Relaxed structures: amorphous C69H31 at 2.512 g/cm³

A learned potential made each cell by melting and quenching, and DFT then relaxed it at 0 K.

A cell of the glass, at a fixed density (C89H40), relaxed in r2SCAN+rVV10:
129
Lattice="9.0176 0 0 0 9.0176 0 0 0 9.0176" pbc="T T T"
H 0.846 3.698 0.098
H 4.985 7.838 0.115
C 4 8.296 0.119
C 0.034 2.976 0.182
C 6.157 6.226 0.25
C 1.554 7.554 0.189
C 4.862 1.647 0.284
H 7.792 4.625 0.34
H 6.989 3.083 0.426
C 2.938 7.217 0.364
H 1.928 1.197 0.463
H 3.025 3.049 0.455
C 4.262 5.101 0.467
C 8.266 8.919 0.652
C 3.194 5.891 0.775
C 0.535 6.817 0.797
C 8.179 7.361 0.847
C 6.931 0.419 0.925
C 4.12 0.558 1.005
H 4.969 2.342 1.072
H 5.346 3.494 1.066
H 8.913 0.268 1.429
H 3.151 0.88 1.357
C 4.804 4.273 1.548
C 8.905 2.811 1.684
C 6.08 6.286 1.711
H 1.94 2.909 1.832
C 2.29 5.316 1.762
C 0.958 5.897 1.818
H 8.016 2.212 1.864
H 1.322 1.332 2.026
H 6.857 4.397 1.993
H 5.22 6.882 2.026
H 8.604 3.776 2.073
H 0.211 5.166 2.094
C 7.372 6.914 2.108
C 6.346 9.01 2.083
H 0.904 8.514 2.166
C 4.969 0.464 2.3
C 1.155 2.364 2.326
C 5.959 4.934 2.286
C 3.866 3.832 2.605
H 7.95 6.178 2.639
H 3.765 7.776 2.564
H 8.616 1.108 2.689
C 5.159 1.823 2.939
C 2.731 4.617 2.858
H 2.361 6.939 2.994
C 7.007 8.025 3.026
C 3.966 2.577 3.098
C 1.297 6.736 3.061
C 0.746 8.084 3.14
C 4.052 8.671 3.121
C 2.886 0.464 3.487
C 6.278 2.333 3.519
C 2.912 1.803 3.647
C 8.518 0.879 3.716
C 8.373 8.405 3.695
C 1.509 2.28 3.848
C 5.939 4.828 3.779
C 1.676 8.87 4.038
C 6.412 3.596 4.211
C 2.107 4.69 4.241
C 1.124 5.871 4.239
C 7.391 1.637 4.298
C 8.772 5.22 4.305
H 7.859 5.773 4.317
C 6.03 7.584 4.257
C 0.796 1.085 4.415
C 4.699 8.309 4.392
C 8.796 3.918 4.543
C 5.614 6.035 4.636
C 1.222 3.496 4.699
H 4.885 0.242 4.889
C 7.633 3.067 5.003
C 4.092 6.176 5.021
C 3.678 7.472 5.042
C 8.231 7.856 5.044
H 4.536 3.475 5.207
C 2.239 8.043 5.271
C 6.859 0.756 5.379
C 3.159 5.061 5.43
C 6.84 8.209 5.406
C 1.412 6.756 5.482
H 6.113 5.783 5.586
H 2.778 1.03 5.798
C 0.061 7.171 5.822
C 0.683 1.039 5.905
H 3.079 2.985 5.997
C 3.836 3.763 6.002
H 8.947 0.313 6.107
C 2.024 0.372 6.221
H 4.472 1.114 6.167
C 1.046 3.457 6.229
C 2.13 5.709 6.39
C 6.892 1.419 6.535
C 7.679 2.693 6.513
C 0.248 2.281 6.745
H 5.477 7.107 6.653
C 6.4 7.662 6.717
C 1.276 4.597 6.893
H 7.742 4.707 7.091
C 8.665 6.751 7.063
H 3.817 7.992 7.066
C 4.569 0.987 7.235
C 4.723 3.491 7.21
H 2.624 6.187 7.242
H 6.121 8.486 7.393
C 7.242 3.827 7.508
C 7.435 6.987 7.467
H 8.282 0.107 7.578
C 6.079 0.999 7.603
C 5.781 4.295 7.571
C 2.279 0.28 7.665
H 4.624 6.162 7.742
H 0.331 6.318 7.749
C 3.716 8.828 7.753
H 2.564 3.532 7.892
H 0.972 4.68 7.918
C 4.277 2.231 8.001
C 0.456 1.84 8.235
C 1.214 8.553 8.331
C 8.946 0.327 8.398
C 5.211 5.49 8.385
C 1.931 1.561 8.464
C 2.905 2.686 8.454
C 7.238 6.811 8.826
C 7.749 3.641 8.899
C 6.162 1.095 8.962

A cell of the glass, at a fixed density (C89H40), relaxed in r2SCAN+rVV10:
129
Lattice="9.0176 0 0 0 9.0176 0 0 0 9.0176" pbc="T T T"
C 5.962 6.386 0.111
C 4.017 7.285 0.061
C 3.013 0.471 0.184
H 0.557 3.257 0.282
C 4.111 4.79 0.318
H 6.732 8.368 0.305
H 1.322 4.753 0.485
C 8.522 5.815 0.494
C 8.727 2.695 0.591
H 3.067 4.853 0.583
C 2.977 1.899 0.679
C 4.668 6.126 0.677
C 3.862 8.507 0.683
C 6.628 7.424 0.86
C 0.065 1.301 0.974
C 4.364 2.231 1.042
C 4.774 3.586 0.986
C 0.838 5.528 1.05
C 1.639 6.8 0.972
C 7.924 6.808 1.123
H 2.644 6.569 1.231
H 8.182 0.823 1.325
C 5.113 1.198 1.65
H 1.758 3.278 1.712
C 5.906 3.907 1.702
C 8.139 3.275 1.757
C 4.652 8.754 1.891
C 6.383 1.54 2.007
C 2.149 2.315 2.017
C 6.793 2.843 1.984
C 5.036 6.252 2.109
C 8.609 7.442 2.12
C 1.078 7.646 2.052
C 5.742 7.622 2.113
C 0.974 1.397 2.238
C 6.061 5.161 2.325
H 7.018 0.757 2.373
C 0.68 5.07 2.447
C 8.696 4.072 2.639
H 3.17 5.358 2.578
C 1.136 0.014 2.659
C 3.884 6.044 3.037
H 3.019 0.355 3.087
H 4.805 3.145 3.12
C 7.945 8.101 3.058
C 3.832 8.676 3.187
H 8.081 1.976 3.434
C 2.706 2.625 3.439
C 1.651 7.148 3.374
C 6.545 7.716 3.423
C 6.831 5.236 3.461
C 1.116 5.763 3.535
C 3.187 7.262 3.609
C 8.936 9.002 3.566
C 8.982 1.471 3.723
H 2.147 3.516 3.732
C 7.859 4.352 3.776
H 4.272 5.462 3.847
C 4.142 2.796 3.879
C 4.83 0.258 4.096
H 2.303 1.851 4.085
C 1.15 8.411 4.068
C 6.538 6.417 4.274
C 5.995 8.699 4.345
H 6.82 1.937 4.387
C 4.69 1.601 4.618
H 5.537 6.33 4.695
C 0.872 5.181 4.779
C 8.61 4.394 5.016
C 0.284 1.852 5.134
C 6.052 2.101 5.121
C 4.36 3.686 5.13
H 4.035 4.714 5.096
H 8.435 6.919 5.064
C 3.3 7.121 5.131
H 7.786 0.193 5.205
C 5.792 3.52 5.432
C 7.463 6.568 5.429
H 4.335 7.344 5.379
C 1.502 8.749 5.382
C 6.807 8.958 5.559
H 2.988 0.951 5.7
C 0.092 3.073 5.67
H 2.513 3.119 5.837
C 1.713 5.249 5.835
C 3.879 1.511 5.885
C 2.949 5.877 5.901
C 2.457 8.021 5.924
C 7.79 5.175 6.019
C 0.684 0.704 6.115
C 3.53 2.942 6.153
H 8.777 0.182 6.338
C 6.233 1.137 6.303
C 6.418 4.441 6.276
C 6.915 7.654 6.352
H 5.931 7.366 6.722
H 4.697 8.745 6.674
C 4.841 0.788 6.784
C 0.774 3.324 6.927
C 1.045 4.766 7.075
C 8.743 5.521 7.147
H 9 6.584 7.108
C 3.597 5.863 7.151
H 7.544 7.813 7.233
H 7.967 1.927 7.278
C 2.77 8.112 7.281
C 5.677 4.882 7.373
C 6.937 1.694 7.479
C 1.213 0.989 7.559
C 3.741 3.271 7.57
C 1.435 2.422 7.669
H 4.737 0.977 7.843
H 6.444 2.619 7.772
C 4.213 4.678 7.82
C 3.582 7.102 7.795
H 4.596 2.696 7.9
H 1.666 5.025 7.915
C 2.403 0.199 7.983
C 6.519 5.578 8.245
H 8.315 0.302 8.304
H 6.825 1.039 8.343
C 7.946 5.226 8.344
H 7.918 4.142 8.389
C 2.564 2.836 8.51
C 0.283 0.451 8.715
H 8.021 2.655 8.807
H 2.25 3.733 8.995
H 1.603 7.172 8.975
H 0.605 8.476 8.974

A cell of the glass, at a fixed density (C89H40), relaxed in r2SCAN+rVV10:
129
Lattice="9.0176 0 0 0 9.0176 0 0 0 9.0176" pbc="T T T"
H 0.395 2.542 0.008
H 5.45 8.421 0.053
H 1.001 0.741 0.162
C 1.363 4.669 0.24
C 7.545 0.548 0.32
C 7.126 4.778 0.311
C 6.028 5.816 0.294
C 8.006 8.091 0.304
C 4.659 1.853 0.549
H 6.517 0.571 0.649
H 3.719 5.161 0.666
H 1.832 6.601 0.689
C 5.512 2.879 0.893
C 3.194 8.81 1.038
C 0.217 2.323 1.051
H 2.935 3.062 1.088
C 1.185 7.383 1.066
C 8.28 1.383 1.356
C 4.278 0.73 1.481
H 8.145 3.536 1.501
C 5.707 6.585 1.487
H 5.168 0.109 1.565
C 3.501 5.571 1.636
C 7.724 4.547 1.674
C 1.172 4.602 1.682
C 7.972 7.636 1.703
C 2.12 8.383 1.713
H 2.487 1.599 1.917
C 2.489 2.668 1.994
C 1.038 3.079 2.035
C 0.133 6.783 2.026
C 8.935 5.296 2.144
C 4.463 6.424 2.133
C 6.598 7.411 2.116
C 5.572 3.452 2.173
H 8.313 8.501 2.246
C 2.365 5.251 2.343
H 4.18 1.083 2.499
C 7.968 1.225 2.715
C 6.682 4.215 2.651
H 0.456 7.048 3.031
H 1.052 0.491 3.14
C 6.194 8.298 3.139
C 1.905 8.842 3.083
C 3.259 3.133 3.174
C 4.609 3.351 3.181
H 8.906 5.136 3.228
H 2.787 0.345 3.442
C 7.041 0.388 3.434
C 0.519 2.935 3.39
C 4.307 6.97 3.44
C 8.681 1.957 3.698
C 2.265 5.7 3.687
H 1.746 8.033 3.778
C 6.651 4.185 4.043
C 5.131 7.993 3.951
H 7.737 6.752 4.061
H 4.037 1.365 4.239
C 3.309 6.444 4.212
C 2.582 3.225 4.423
C 5.297 3.699 4.44
H 8.914 8.294 4.43
H 6.016 1.864 4.515
C 1.166 3.692 4.454
C 1.294 5.153 4.532
C 7.135 0.694 4.731
H 1.789 1.121 4.742
C 7.662 4.15 5.034
H 4.72 4.462 4.964
H 6.34 6.283 4.959
C 8.238 1.617 5.084
C 7.376 6.579 5.069
C 5.451 2.446 5.239
C 4.156 1.698 5.269
H 0.728 3.367 5.377
C 5.089 8.432 5.406
C 3.029 2.613 5.521
C 8.951 8.256 5.525
C 8.153 5.43 5.687
C 0.675 5.76 5.749
C 3.425 6.588 5.668
C 1.648 0.958 5.791
C 0.991 7.243 5.81
C 6.523 8.949 5.793
C 7.727 2.874 5.872
C 7.564 7.798 5.948
C 0.186 0.67 5.964
C 2.284 7.57 5.965
C 4.149 0.444 6.061
H 5.591 5.177 6.126
H 3.292 5.611 6.132
C 4.672 7.211 6.146
C 2.643 8.955 6.32
C 6.363 2.497 6.443
C 2.126 2.166 6.598
H 8.396 3.048 6.716
H 3.921 3.546 6.741
H 1.913 4.31 6.774
H 1.301 2.812 6.854
C 6.396 1 6.984
C 1.315 5.173 7.015
C 7.524 5.228 7.021
H 7.579 7.48 6.988
C 6.058 4.993 7.072
C 4.938 0.696 7.4
C 8.875 0.715 7.398
H 2.028 5.908 7.357
C 5.872 3.53 7.505
C 5.001 7.152 7.462
C 4.431 3.278 7.662
C 2.397 0.158 7.819
C 7.628 0.874 7.894
C 2.731 1.631 7.917
C 4.22 1.85 8.126
C 5.48 5.96 8.075
H 0.417 7.085 8.108
C 8.123 5.036 8.216
C 4.81 8.428 8.206
C 0.936 0.13 8.285
C 0.515 4.907 8.251
H 4.013 3.928 8.428
H 3.025 7.283 8.604
H 2.206 2.104 8.735
H 7.296 7.549 8.703
C 3.334 8.332 8.672
H 7.318 2.731 8.835
C 6.48 3.418 8.89
H 2.378 4.559 8.92
C 0.405 7.87 8.855

A cell of the glass, at a fixed density (C89H40), relaxed in r2SCAN+rVV10:
129
Lattice="9.0176 0 0 0 9.0176 0 0 0 9.0176" pbc="T T T"
C 1.411 0.723 0.107
H 2.873 5.457 0.134
C 6.728 7.71 0.094
C 0.142 0.084 0.167
C 8.096 5.687 0.208
H 1.185 5.756 0.18
C 6.963 4.864 0.335
C 0.3 5.177 0.352
C 4.956 2.787 0.558
C 0.414 3.765 0.641
C 4.272 6.995 0.579
C 3.746 2.028 0.77
C 2.504 8.965 0.801
H 7.654 1.348 0.899
C 3.588 5.701 0.906
H 4.287 4.886 0.979
H 1.377 3.61 1.134
C 7.099 3.658 1.108
C 0.342 8.058 1.318
C 3.516 0.804 1.459
C 5.927 2.929 1.5
H 4.631 7.469 1.472
C 8.367 3.398 1.564
C 6.823 7.886 1.59
H 0.737 1.421 1.843
H 3.031 5.746 1.828
C 1.721 8.155 1.791
H 6.399 8.861 1.808
H 0.63 5.765 1.987
H 6.207 7.135 2.091
C 8.207 7.709 2.18
H 8.285 6.659 2.359
C 4.141 0.356 2.546
H 4.043 3.934 2.488
H 7.33 4.893 2.6
C 0.412 1.608 2.857
C 5.895 2.38 2.899
C 8.89 3.031 2.879
C 2.359 7.641 2.867
H 4.835 5.383 3.017
C 0.962 5.556 2.99
H 8.613 0.93 3.096
H 6.906 2.037 3.09
H 4.407 7.346 3.192
H 8.272 8.177 3.164
C 3.695 8.173 3.325
C 5.014 1.175 3.376
C 0.872 4.101 3.424
C 4.464 4.417 3.354
H 6.149 8.326 3.421
C 2.055 6.383 3.481
C 7.501 5.208 3.609
C 1.548 1.429 3.71
C 2.629 2.348 3.684
H 8.146 3.006 3.668
H 7.188 6.245 3.654
C 2.226 3.655 3.812
C 5.553 3.532 3.935
C 8.959 5.2 4.026
C 5.968 0.131 4.083
H 6.928 0.571 4.321
C 3.898 1.792 4.34
H 0.965 7.8 4.286
C 3.282 4.545 4.423
C 2.834 5.985 4.52
C 6.642 4.423 4.607
H 5.31 6.048 4.628
C 3.812 8.384 4.9
C 1.561 0.724 4.977
C 4.839 2.817 5.066
C 0.996 8.331 5.223
C 3.131 0.745 5.25
H 1.388 3.508 5.277
C 5.275 8.646 5.286
C 5.884 5.496 5.391
C 7.564 3.668 5.504
C 8.997 5.623 5.459
C 3.221 7.044 5.533
C 3.918 3.865 5.679
H 1.01 5.809 5.702
C 8.092 6.819 5.674
C 7.217 2.403 5.844
C 8.64 8.182 5.778
C 5.87 2.059 5.88
C 6.763 6.615 5.858
C 0.818 1.647 6.066
C 1.485 2.993 6.211
C 1.943 7.624 6.175
C 5.966 7.74 6.332
C 7.949 0.159 6.351
C 5.537 0.749 6.363
C 8.504 4.459 6.355
C 4.754 5.025 6.374
C 8.331 1.569 6.47
C 3.269 1.403 6.627
C 2.998 2.928 6.566
C 3.981 6.338 6.685
H 1.435 6.867 6.754
H 1.106 1.043 6.918
H 2.263 8.356 6.902
C 6.654 8.943 6.966
C 0.663 3.807 7.134
H 7.877 4.902 7.13
C 4.363 0.677 7.213
H 2.46 1.061 7.226
H 3.204 6.051 7.392
C 4.942 7.338 7.352
H 1.239 4.677 7.456
H 7.844 6.852 7.563
C 5.293 4.552 7.693
C 4.137 8.515 7.81
C 3.328 3.386 7.945
C 8.206 2.046 8.012
H 7.316 2.676 8.042
H 2.93 4.394 8.024
C 4.786 3.413 8.268
H 1.02 7.331 8.34
C 0.4 2.895 8.359
C 6.734 0.07 8.488
H 2.542 7.316 8.472
C 5.956 5.398 8.553
C 5.536 6.833 8.647
C 7.948 7 8.622
H 5.867 0.618 8.844
C 1.52 1.99 8.761
C 0.177 7.698 8.877
C 3.286 7.98 8.896
C 7.932 0.89 8.965
C 2.804 2.511 8.955

A cell of the glass, at a fixed density (C89H40), relaxed in r2SCAN+rVV10:
129
Lattice="9.0176 0 0 0 9.0176 0 0 0 9.0176" pbc="T T T"
C 8.773 1.391 0.011
H 6.298 5.089 0.063
C 3.781 0.07 0.19
C 5.91 4.12 0.347
C 0.004 3.705 0.437
C 8.871 0.026 0.466
C 6.024 1.74 0.558
C 0.363 2.367 0.683
C 0.226 6.145 0.691
C 2.129 4.401 0.905
C 1.248 8.763 0.892
C 3.835 2.798 1.011
C 4.67 4.049 0.986
C 1.342 7.215 1.008
C 0.719 4.772 1.137
H 6.922 1.645 1.171
C 2.97 5.604 1.213
C 7.118 7.305 1.289
C 4.303 5.217 1.521
C 7.878 8.642 1.54
H 7.085 0.338 1.613
C 4.133 0.352 1.623
C 4.812 1.763 1.578
C 8.073 6.263 1.585
C 2.506 3.144 1.702
C 1.321 2.134 1.756
C 1.576 0.641 2.051
C 2.31 6.669 2.056
H 3.095 7.412 2.07
C 5.282 5.946 2.296
C 5.985 7.291 2.296
H 6.68 3.633 2.365
H 6.095 5.253 2.421
C 5.004 8.389 2.437
C 2.905 0.378 2.552
H 8.393 2.479 2.602
C 0.327 4.767 2.558
C 8.189 5.577 2.821
C 8.486 8.589 2.906
C 5.301 2.023 3.013
C 0.329 2.14 2.973
H 0.064 7.667 2.986
C 0.489 0.645 3.135
C 2.645 3.653 3.119
H 3.406 4.437 3.091
H 5.837 1.107 3.239
C 6.357 3.089 3.245
H 4.775 5.967 3.252
C 1.265 4.214 3.535
C 1.956 6.528 3.527
H 7.223 2.581 3.652
C 4.504 8.32 3.697
C 3.124 8.692 3.679
C 6.576 7.195 3.827
C 7.382 5.898 3.973
C 7.459 8.401 3.951
H 0.896 0.501 4.119
H 4.983 4.461 4.093
C 3.011 2.734 4.198
C 0.682 2.97 4.164
C 4.347 2.117 4.271
C 1.564 5.442 4.269
C 5.86 3.898 4.393
C 2.216 7.761 4.371
H 3.834 5.933 4.488
H 4.175 1.138 4.729
H 8.789 3.196 4.711
H 1.241 8.138 4.66
H 7.989 1.142 4.79
C 5.247 7.566 4.751
C 7.442 0.242 4.959
C 6.867 4.867 4.962
C 1.796 2.462 5.064
H 1.855 1.37 5.194
C 5.327 2.78 5.278
H 7.722 4.281 5.31
C 4.182 6.558 5.3
H 6.12 2.048 5.463
H 3.302 4.313 5.471
C 1.334 5.486 5.67
C 2.878 7.381 5.689
H 8.69 1.766 5.764
H 8.086 7.03 5.791
C 5.569 8.34 6.036
C 6.222 5.444 6.205
C 4.729 5.615 6.345
H 6.559 6.443 6.339
C 6.945 8.822 6.313
C 3.869 4.366 6.399
C 1.819 6.542 6.35
C 1.191 2.953 6.484
C 4.58 3.071 6.536
C 0.674 4.447 6.471
C 3.201 8.596 6.48
C 0.197 1.741 6.694
H 3.87 2.258 6.678
C 7.988 7.719 6.653
C 0.91 0.422 6.86
H 7.047 3.249 6.853
C 0.362 8.227 6.912
C 4.536 8.723 6.856
H 6.56 4.921 7.089
H 3.102 4.439 7.162
H 1.928 2.948 7.287
H 4.682 6.121 7.302
C 2.283 0.374 7.376
H 5.196 3.072 7.418
C 6.964 0.747 7.484
H 2.689 1.376 7.453
C 8.974 4.926 7.52
C 1.15 7.054 7.559
C 8.096 1.678 7.742
C 7.422 2.983 7.837
C 7.758 6.995 7.935
H 3.309 5.587 8.138
C 4.729 0.184 8.22
C 0.009 6.252 8.174
C 8.371 3.961 8.324
C 5.993 0.771 8.442
H 5.834 7.557 8.528
C 2.116 7.287 8.709
H 8.595 8.423 8.658
C 6.784 7.173 8.841
C 2.389 8.775 8.803
C 6.392 2.992 8.89
H 2.234 4.147 8.865
C 3.234 6.335 8.898
H 3.582 2.474 9.008
H 4.177 6.869 8.967

A cell of the glass, at a fixed density (C89H40), relaxed in r2SCAN+rVV10:
129
Lattice="9.0176 0 0 0 9.0176 0 0 0 9.0176" pbc="T T T"
H 8.177 0.422 0.024
H 8.41 2.934 0.004
H 5.829 1.655 0.055
C 1.351 8.503 0.111
C 2.583 6.177 0.286
C 5.097 6.272 0.268
C 2.722 7.72 0.392
C 7.991 3.802 0.541
C 7.797 6.354 0.542
C 1.102 5.798 0.649
H 5.939 0.053 0.687
C 5.564 3.9 0.789
C 3.525 1.204 0.948
C 2.224 1.601 0.871
C 6.394 6.889 0.905
H 3.432 3.587 0.986
C 8.037 9.012 1.01
C 6.732 3.323 1.133
C 6.661 8.393 1.057
C 0.35 8.194 1.24
C 3.765 6.105 1.269
C 0.049 6.712 1.341
C 1.041 4.585 1.517
H 1.82 2.241 1.644
C 4.312 3.762 1.594
C 8.913 3.932 1.661
C 3.357 7.46 1.857
H 0.062 1.449 2.008
C 8.05 1.1 2.063
C 4.264 1.422 2.167
C 7.239 2.387 2.232
H 1.833 4.499 2.226
C 6.098 7.651 2.162
C 4.027 5.041 2.289
H 5.958 5.672 2.435
H 8.983 6.464 2.399
H 1.508 0.512 2.456
C 4.455 2.717 2.613
C 4.656 7.883 2.617
C 1.069 8.527 2.563
H 6.468 2.145 2.917
C 8.254 3.358 2.853
H 7.458 5.359 2.922
C 2.215 7.6 2.869
H 3.174 4.911 2.957
H 6.723 7.343 2.984
C 4.429 0.29 3.113
C 5.206 5.464 3.159
C 7.903 0.313 3.339
H 0.869 5.11 3.353
H 1.094 2.348 3.547
H 3.444 0.257 3.593
C 7.442 4.504 3.591
C 0.012 8.577 3.599
C 4.641 6.735 3.692
C 5.127 3.072 3.78
C 0.301 3.021 3.88
C 5.851 4.362 4.017
C 6.762 0.078 4.134
C 5.383 0.598 4.204
C 0.693 4.48 4.193
C 2.384 7.244 4.18
H 7.655 1.993 4.497
C 3.613 6.606 4.558
C 5.436 2.031 4.714
C 8.384 4.863 4.744
C 0.106 7.803 4.737
H 1.55 4.639 4.809
H 2.595 1.543 4.957
C 8.425 2.526 4.998
H 3.321 3.121 5.033
H 8.278 5.889 4.969
H 6.396 2.226 5.135
C 1.306 7.225 5.094
C 6.86 8.259 5.245
H 6.214 5.753 5.441
H 3.755 8.669 5.447
C 4.73 0.126 5.541
H 1.263 0.586 5.49
C 5.82 4.724 5.538
C 3.193 2.191 5.595
C 8.052 7.688 5.607
C 3.627 5.828 5.74
C 8.133 3.868 5.806
C 4.562 1.638 5.884
H 1.958 4.225 6.001
C 5.735 8.231 6.081
C 4.528 4.964 6.225
C 8.827 1.909 6.287
C 1.38 6.596 6.332
C 0.837 0.836 6.451
C 6.804 4.057 6.512
H 7.103 0.721 6.563
C 8.078 6.837 6.715
C 0.17 3.267 6.769
C 1.603 3.633 6.811
C 2.714 6.295 6.792
H 0.367 8.952 6.82
C 2.609 2.52 6.94
C 7.535 1.599 6.999
H 3.096 7.295 7.05
C 0.308 6.317 7.134
H 2.715 0.432 7.245
C 5.053 2.17 7.214
C 6.482 2.731 7.174
C 6.844 6.458 7.221
C 5.737 7.343 7.159
C 1.948 1.209 7.429
C 3.894 3.049 7.702
C 4.2 4.558 7.662
H 8.863 3.347 7.777
C 6.792 5.093 7.778
H 5.972 0.369 7.894
H 7.84 1.323 7.999
C 1.663 4.45 8.009
C 2.849 5.389 7.993
H 6.619 2.96 8.204
C 4.824 7.273 8.215
H 0.98 8.025 8.22
C 5.312 1.122 8.279
C 0.463 5.382 8.294
C 5.445 4.896 8.642
C 3.865 8.22 8.637
H 3.743 2.817 8.73
H 7.992 7.046 8.747
C 1.496 0.962 8.826
C 7.991 5.044 8.757
C 4.175 0.488 8.883
H 1.741 3.764 8.861
